Relaxed point defects in LaNiSi2 (Cmcm)

Each is one defect in a periodic cell, named by the atoms that it adds and removes. Nearby atoms may have rearranged, and its site needn't be the most stable one. Unless it was free, the lattice is the bulk crystal's, which may come from another functional.

One La vacancy (La11Ni12Si24), relaxed in r2SCAN:
47
Lattice="8.4567 0 -4.0947 2.1142 -8.3148 -4.0947 -8.4567 0 -8.1893" pbc="T T T"
Si 0.036 -7.62 -13.341
Si 4.188 -7.63 -13.34
Ni 0.01 -5.288 -13.31
La -2.14 -6.516 -11.266
La 2.114 -6.506 -11.303
Si -4.377 -4.226 -11.255
Si -0.034 -4.172 -11.256
Ni 2.105 -3.058 -11.291
Ni -2.148 -3.045 -11.254
Si -2.13 -0.694 -11.265
Si -6.333 -4.225 -9.337
Si 0.012 -7.634 -9.215
Si 4.219 -7.618 -9.209
Si 8.496 -7.627 -9.179
Ni -4.222 -5.293 -9.212
Ni 0.008 -5.294 -9.213
Ni 4.22 -5.284 -9.215
Si -2.1 -4.161 -9.205
Si 2.113 -4.162 -9.215
La -4.236 -1.806 -9.218
La 0.003 -1.802 -9.224
La 4.225 -1.802 -9.217
La -2.113 -6.536 -7.166
La 6.371 -6.503 -7.158
Si -4.215 -4.163 -7.164
Si -0.016 -4.162 -7.172
Si 4.26 -4.16 -7.173
Ni -2.113 -3.024 -7.169
Ni 6.375 -3.045 -7.166
Si -6.328 -0.694 -7.174
Si -2.112 -0.675 -7.188
Si 2.106 -0.689 -7.177
La 2.11 -6.492 -7.125
Ni 2.121 -3.06 -7.138
Si 4.186 -7.6 -5.087
Ni -0.008 -5.292 -5.12
Ni 4.218 -5.275 -5.116
Si -2.127 -4.155 -5.128
Si 6.346 -4.151 -5.114
La 0.006 -1.805 -5.114
La 4.217 -1.817 -5.11
La 8.465 -1.815 -5.112
Si 2.1 -4.217 -4.991
Si 0.145 -4.226 -3.074
Ni 2.11 -2.93 -3.065
Si -2.106 -0.688 -3.044
Si 2.11 -0.629 -3.047

One Ni vacancy (La12Ni11Si24), relaxed in r2SCAN:
47
Lattice="8.4567 0 -4.0947 2.1142 -8.3148 -4.0947 -8.4567 0 -8.1893" pbc="T T T"
Si 0.023 -7.639 -13.329
Si 4.219 -7.61 -13.317
Ni 0.03 -5.266 -13.322
Si 2.128 -4.202 -13.139
La -2.057 -6.576 -11.275
La -6.341 -6.457 -11.261
Si 0.047 -4.168 -11.253
Si 4.188 -4.165 -11.261
Ni -2.039 -3.005 -11.263
Si -2.073 -0.668 -11.276
La 2.116 -6.584 -11.221
Si -3.99 -4.208 -11.249
Ni 2.115 -2.984 -11.235
Si -0.01 -7.665 -9.2
Si 4.239 -7.63 -9.216
Si 8.465 -7.622 -9.204
Ni -4.242 -5.263 -9.231
Ni 0.007 -5.297 -9.217
Ni 4.216 -5.274 -9.217
Si -2.093 -4.172 -9.244
Si 2.111 -4.153 -9.217
Si 6.325 -4.169 -9.18
La -4.241 -1.807 -9.235
La 0.006 -1.783 -9.208
La 4.226 -1.786 -9.219
La 2.104 -6.576 -7.201
La 6.295 -6.569 -7.151
La -2.116 -6.507 -7.16
Si 0.031 -4.171 -7.172
Si 4.179 -4.17 -7.169
Si 8.227 -4.213 -7.164
Ni -2.113 -3.075 -7.167
Ni 2.107 -2.993 -7.196
Ni 6.271 -3.015 -7.15
Si -2.108 -0.72 -7.168
Si 2.123 -0.66 -7.176
Si -6.354 -0.65 -7.156
Si 2.106 -4.199 -5.283
Si 4.208 -7.603 -5.1
Ni 0.017 -5.265 -5.097
Ni 4.205 -5.245 -5.088
Si 6.349 -4.172 -5.109
La 0.013 -1.815 -5.09
La 4.201 -1.811 -5.08
La 8.483 -1.812 -5.148
Si 2.106 -0.597 -3.059
Si -2.153 -0.68 -3.044

One Si vacancy (La12Ni12Si23), relaxed in r2SCAN:
47
Lattice="8.4567 0 -4.0947 2.1142 -8.3148 -4.0947 -8.4567 0 -8.1893" pbc="T T T"
Si -0.009 -7.64 -13.317
Si 4.227 -7.61 -13.311
Ni -0.018 -5.29 -13.306
Si 2.112 -4.162 -13.222
La -6.357 -6.527 -11.254
La -2.097 -6.521 -11.255
La 2.112 -6.525 -11.252
Si 0.024 -4.141 -11.271
Ni -2.089 -3.01 -11.269
Si -2.127 -0.68 -11.275
Si -4.145 -4.153 -11.247
Ni 2.119 -2.994 -11.233
Si 4.239 -7.609 -9.326
Si 0.015 -7.639 -9.206
Si 8.458 -7.638 -9.213
Ni -4.232 -5.281 -9.212
Ni 0.002 -5.273 -9.211
Ni 4.239 -5.239 -9.227
Si -2.14 -4.138 -9.224
Si 2.111 -4.147 -9.205
La -4.281 -1.78 -9.228
La -0.013 -1.796 -9.212
La 4.243 -1.796 -9.212
La 2.169 -6.558 -7.182
La 6.27 -6.554 -7.162
La -2.101 -6.501 -7.173
Si 8.342 -4.177 -7.177
Si -4.24 -4.134 -7.197
Si 4.201 -4.138 -7.152
Ni -2.105 -3.035 -7.162
Ni 2.112 -2.992 -7.188
Ni 6.312 -3.012 -7.154
Si -2.111 -0.693 -7.161
Si 2.121 -0.633 -7.206
Si 0.037 -4.152 -7.148
Si -6.342 -0.638 -7.123
Si 2.107 -4.177 -5.211
Ni 0.005 -5.312 -5.126
Ni 4.234 -5.265 -5.107
Si -2.07 -4.151 -5.098
Si 6.341 -4.145 -5.121
La 0.053 -1.789 -5.104
La 4.176 -1.793 -5.105
La 8.507 -1.798 -5.134
Si 4.22 -7.618 -5.005
Ni 2.098 -3.342 -3.077
Si -2.105 -0.681 -3.056
